Relaxed structures from a DFT study of a free-standing 0.86 nm diameter [010] nanowire of PtSi (Pnma); 14 atoms per repeat

They can include metastable forms, forms that only their symmetry keeps from distorting, and reference structures, such as a clean host or a free molecule. Many lattices were held, and may come from another functional.

A wire (7 Pt and 7 Si atoms), relaxed in PBEsol:
14
Lattice="3.6133 0 0 0 19.1 0 0 -9.55 16.5411" pbc="T F F"
Pt 0.979 6.319 4.879
Si 2.774 4.919 5.104
Pt 0.939 3.475 5.463
Si 1.102 7.224 6.964
Si 0.509 1.838 7.07
Pt 2.792 4.032 7.512
Pt 2.315 1 8.191
Pt 2.911 6.775 8.396
Si 0.98 4.882 8.808
Si 2.454 2.707 9.705
Si 2.893 8.084 10.425
Pt 1.135 6.485 10.613
Pt 0.612 3.651 10.85
Si 2.891 5.46 11.807

A wire (7 Pt and 7 Si atoms), relaxed in PBEsol:
14
Lattice="3.6133 0 0 0 19.1 0 0 -9.55 16.5411" pbc="T F F"
Pt 0.903 6.317 4.866
Si 2.71 4.918 5.097
Pt 0.903 3.482 5.457
Si 0.903 7.223 6.954
Si 0.903 1.823 7.079
Pt 2.71 4.006 7.509
Pt 2.71 1.025 8.234
Pt 2.71 6.755 8.39
Si 0.903 4.891 8.786
Si 2.71 2.748 9.734
Si 2.71 8.073 10.431
Pt 0.903 6.505 10.596
Pt 0.903 3.686 10.884
Si 2.71 5.399 11.771

A wire (7 Pt and 7 Si atoms), relaxed in r2SCAN:
14
Lattice="3.6133 0 0 0 19.1 0 0 -9.55 16.5411" pbc="T F F"
Pt 0.98 6.305 4.904
Si 2.768 4.903 5.14
Pt 0.92 3.438 5.44
Si 0.471 1.761 6.993
Si 1.148 7.29 6.953
Pt 2.791 4.046 7.529
Pt 2.282 0.996 8.16
Pt 2.96 6.827 8.371
Si 0.979 4.888 8.821
Si 2.36 2.653 9.736
Si 2.948 8.1 10.413
Pt 1.198 6.479 10.63
Pt 0.516 3.636 10.828
Si 2.965 5.526 11.869
